Relaxed structures: P-3m1 Ho2O2Se(0001) on P63/m Si3N4(0001)

4 cells of Ho2O2Se(0001) on 1 of Si3N4(0001), with [1-210] along [11-20]; the film is strained by +0.2% and +0.2% in the plane and −0.1% along its normal. The learned potential PET-MAD placed the film on the substrate, for up to three pairs of terminations. DFT then relaxed up to 6 Å on each side of the interface, with the rest of the substrate held and the rest of the film rigid, and the same atoms of each slab alone.

The interface (24 Ho, 52 N, 24 O, 12 Se and 39 Si atoms), relaxed in r2SCAN+rVV10:
151
Lattice="7.5971 0 0 -3.7985 6.5793 0 0 0 51.2" pbc="T T F"
N -0.004 4.39 6.601
N 5.223 0.261 6.794
N 1.411 1.934 6.8
N 4.756 4.396 6.798
Si 0.042 2.711 7.067
Si -1.481 5.187 7.069
Si 1.431 5.266 7.064
Si 5.189 1.179 8.199
Si 2.226 1.498 8.2
Si 3.978 3.906 8.201
N 3.799 2.194 8.257
N -1.04 2.274 8.297
N 2.345 4.546 8.298
N -1.315 6.343 8.299
N 5.251 0.237 9.72
N 1.377 1.915 9.72
N -0.002 4.386 9.718
N 4.764 4.431 9.721
Si -0.185 2.654 9.771
Si 1.59 5.095 9.773
Si -1.41 5.412 9.774
Si 5.178 1.157 11.183
Si 2.211 1.518 11.182
N -1.023 2.185 11.196
N 3.799 2.193 11.187
Si 4.006 3.905 11.183
N 2.416 4.599 11.196
N -1.394 6.373 11.197
N 5.205 0.201 12.639
N 1.37 1.972 12.639
Si -0.215 2.672 12.639
N 0 4.386 12.639
N 4.821 4.407 12.639
Si 1.592 5.057 12.639
Si -1.377 5.43 12.639
Si 5.176 1.149 14.09
Si 2.206 1.522 14.09
N -1.022 2.172 14.09
N 3.799 2.193 14.09
Si 4.014 3.907 14.09
N 2.428 4.608 14.09
N -1.406 6.378 14.09
N 5.205 0.201 15.541
N 1.37 1.972 15.541
Si -0.215 2.672 15.541
N 0 4.386 15.541
N 4.821 4.407 15.541
Si 1.592 5.057 15.541
Si -1.377 5.43 15.541
Si 5.176 1.149 16.993
Si 2.206 1.522 16.993
N -1.022 2.172 16.993
N 3.799 2.193 16.993
Si 4.014 3.907 16.993
N 2.428 4.608 16.993
N -1.406 6.378 16.993
N 5.205 0.201 18.444
N 1.37 1.972 18.444
Si -0.215 2.672 18.444
N 0 4.386 18.444
N 4.821 4.407 18.444
Si 1.592 5.057 18.444
Si -1.377 5.43 18.444
Si 5.179 1.155 19.896
Si 2.209 1.516 19.896
N -1.018 2.179 19.898
N 3.799 2.193 19.89
Si 4.007 3.908 19.896
N 2.421 4.609 19.898
N -1.403 6.371 19.898
Si -0.19 2.666 21.341
Si 1.585 5.081 21.341
Si -1.394 5.411 21.341
N 5.223 0.224 21.354
N 1.382 1.944 21.354
N 0 4.386 21.36
N 4.792 4.411 21.353
Si 5.187 1.189 22.819
Si 2.235 1.493 22.819
N -1.008 2.213 22.81
N 3.799 2.193 22.796
Si 3.975 3.897 22.819
N 2.386 4.6 22.81
N -1.377 6.346 22.81
N 5.235 0.278 24.241
N 1.423 1.907 24.241
Si -0.074 2.638 24.188
N 4.74 4.394 24.24
Si 1.552 5.196 24.188
Si -1.476 5.325 24.187
N 0.001 4.386 24.323
O -0.538 2.351 25.786
O 2.033 4.937 25.786
O -1.493 5.87 25.786
O 3.8 2.193 26.132
Ho 5.493 0.956 26.356
Ho 1.881 1.345 26.356
Ho 4.024 4.279 26.356
Ho 0.001 4.386 26.726
Se 0.001 0 28.3
Se 3.794 0.002 28.488
Se 1.905 3.294 28.488
Se 5.7 3.283 28.488
Ho 0.006 2.19 30.397
Ho 3.8 2.193 30.414
Ho -1.903 5.48 30.397
Ho 1.901 5.489 30.397
O 1.901 1.097 30.96
O 5.699 1.097 30.96
O 0.001 4.386 30.96
O 3.8 4.386 30.96
O 0.001 2.193 32.65
O 3.8 2.193 32.65
O -1.898 5.483 32.65
O 1.901 5.483 32.65
Ho 1.901 1.097 33.211
Ho 5.699 1.097 33.211
Ho 0.001 4.386 33.211
Ho 3.8 4.386 33.211
Se 0.001 0 35.174
Se 3.8 0 35.174
Se -1.898 3.29 35.174
Se 1.901 3.29 35.174
Ho 0.001 2.193 37.138
Ho 3.8 2.193 37.138
Ho -1.898 5.483 37.138
Ho 1.901 5.483 37.138
O 1.901 1.097 37.699
O 5.699 1.097 37.699
O 0.001 4.386 37.699
O 3.8 4.386 37.699
O 0.001 2.193 39.389
O 3.8 2.193 39.389
O -1.898 5.483 39.389
O 1.901 5.483 39.389
Ho 1.9 1.092 39.968
Ho 5.698 1.092 39.968
Ho 0.001 4.382 39.968
Ho 3.799 4.382 39.968
Se -0.001 0 41.966
Se 3.798 0 41.966
Se -1.9 3.29 41.966
Se 1.899 3.29 41.966
Ho 0.001 2.191 43.963
Ho 3.8 2.191 43.963
Ho -1.898 5.481 43.963
Ho 1.901 5.481 43.963
O 1.901 1.096 44.535
O 5.699 1.096 44.535
O 0.001 4.386 44.535
O 3.8 4.386 44.535

The strained slab of P-3m1 Ho2O2Se(0001) alone (24 Ho, 24 O and 12 Se atoms), relaxed in r2SCAN+rVV10:
60
Lattice="7.5971 0 0 -3.7985 6.5793 0 0 0 32" pbc="T T F"
O 0.006 2.192 6.741
O 3.804 2.192 6.741
O -1.893 5.482 6.741
O 1.905 5.482 6.741
Ho 1.905 1.096 7.307
Ho 5.704 1.096 7.307
Ho 0.006 4.385 7.307
Ho 3.804 4.385 7.307
Se -1.893 3.289 9.266
Se 1.905 3.289 9.266
Se -3.793 6.578 9.266
Se 0.006 6.578 9.266
Ho 0.006 2.192 11.228
Ho 3.805 2.192 11.228
Ho -1.893 5.482 11.228
Ho 1.905 5.482 11.228
O 1.905 1.095 11.787
O 5.704 1.095 11.787
O 0.006 4.385 11.787
O 3.805 4.385 11.787
O 0.006 2.192 13.477
O 3.805 2.192 13.477
O -1.893 5.482 13.477
O 1.906 5.482 13.477
Ho 1.905 1.095 14.038
Ho 5.704 1.095 14.038
Ho 0.006 4.385 14.038
Ho 3.805 4.385 14.038
Se -1.893 3.289 16.001
Se 1.906 3.289 16.001
Se -3.792 6.578 16.001
Se 0.006 6.578 16.001
Ho 0.006 2.192 17.964
Ho 3.805 2.192 17.964
Ho -1.893 5.482 17.964
Ho 1.906 5.482 17.964
O 1.905 1.095 18.525
O 5.704 1.095 18.525
O 0.006 4.385 18.525
O 3.805 4.385 18.525
O 0.006 2.192 20.215
O 3.805 2.192 20.215
O -1.893 5.482 20.215
O 1.906 5.482 20.215
Ho 1.905 1.091 20.795
Ho 5.703 1.091 20.795
Ho 0.006 4.381 20.795
Ho 3.804 4.381 20.795
Se -1.895 3.289 22.792
Se 1.904 3.289 22.792
Se -3.794 6.578 22.792
Se 0.004 6.578 22.792
Ho 0.006 2.19 24.79
Ho 3.805 2.19 24.79
Ho -1.893 5.48 24.79
Ho 1.906 5.48 24.79
O 1.906 1.095 25.362
O 5.704 1.095 25.362
O 0.006 4.385 25.362
O 3.805 4.385 25.362
